Relaxed surfaces of Ba2CuO3 (Immm)

Miller indices refer to the conventional cell with roughly a = 3.8 Å, b = 4.1 Å, c = 13.1 Å. A slab's termination, or an adsorbate's site, needn't be the most stable one. Unless it was free, the lattice is the bulk crystal's, which may come from another functional.

A (001) slab (8 Ba, 4 Cu and 12 O atoms), relaxed in r2SCAN+rVV10:
24
Lattice="3.78 0 0 0 8.1764 0 0 0 26.1532" pbc="T T F"
Ba 1.89 2.043 7.889
O 0 4.087 7.914
Ba 1.89 6.131 7.889
O 0 8.175 7.914
Cu 0 0 9.817
O 0 2.044 9.788
Cu 0 4.088 9.817
O 0 6.132 9.788
O 0 0 11.746
Ba 1.89 2.044 11.717
O 0 4.088 11.746
Ba 1.89 6.133 11.717
Ba 0 0 14.436
O 1.89 2.045 14.407
Ba 0 4.088 14.436
O 1.89 6.133 14.407
Cu 1.89 2.045 16.337
Cu 1.89 6.133 16.337
O 1.89 0.001 16.365
O 1.89 4.089 16.365
O 1.89 2.046 18.239
O 1.89 6.134 18.239
Ba 0 0.002 18.264
Ba 0 4.09 18.264

A (110) slab (16 Ba, 8 Cu and 24 O atoms), relaxed in r2SCAN+rVV10:
48
Lattice="7.086 0 0 -2.7111 10.2405 0 0 0 26.9017" pbc="T T F"
O 3.684 8.698 8.357
Ba 5.012 6.862 9.232
Ba 1.463 8.311 9.237
Ba 2.871 1.656 9.302
Ba -0.767 3.258 9.293
O 0.446 5.577 9.344
O 5.237 0.652 9.44
O 3.852 4.135 9.366
Cu 2.167 4.919 9.379
O -1.039 9.387 9.428
Cu 4.286 10.11 9.354
O 0.519 1.259 10.466
O 2.822 6.576 10.789
O 2.916 1.976 11.966
Cu 1.17 2.743 11.963
O -0.584 3.486 11.959
Ba 0.521 6.028 12.034
O 5.123 7.116 12.016
Cu 3.367 7.863 12.03
O 1.606 8.608 12.026
Ba 5.449 0.924 12.096
Ba 3.987 4.556 12.06
Ba -0.895 9.677 12.082
O 3.911 9.125 13.325
O 1.814 4.276 13.576
Ba 2.988 2.237 14.806
Ba -0.466 3.724 14.82
Ba 1.738 8.845 14.841
Cu 0.18 0.418 14.939
O 5.52 1.185 14.935
O 4.119 4.793 14.876
Cu 2.358 5.538 14.871
O 0.603 6.286 14.886
Ba -1.882 7.374 14.867
O -0.777 9.915 14.942
O 2.903 6.825 16.113
O 0.832 1.902 16.435
O 3.199 2.509 17.462
Cu 1.439 3.291 17.547
O -0.322 4.014 17.474
Cu 3.559 8.483 17.523
O 1.873 9.266 17.536
Ba 5.565 1.504 17.6
O -1.807 7.824 17.558
Ba -0.594 10.144 17.609
Ba 4.262 5.09 17.664
Ba 0.714 6.539 17.67
O 2.041 4.703 18.545
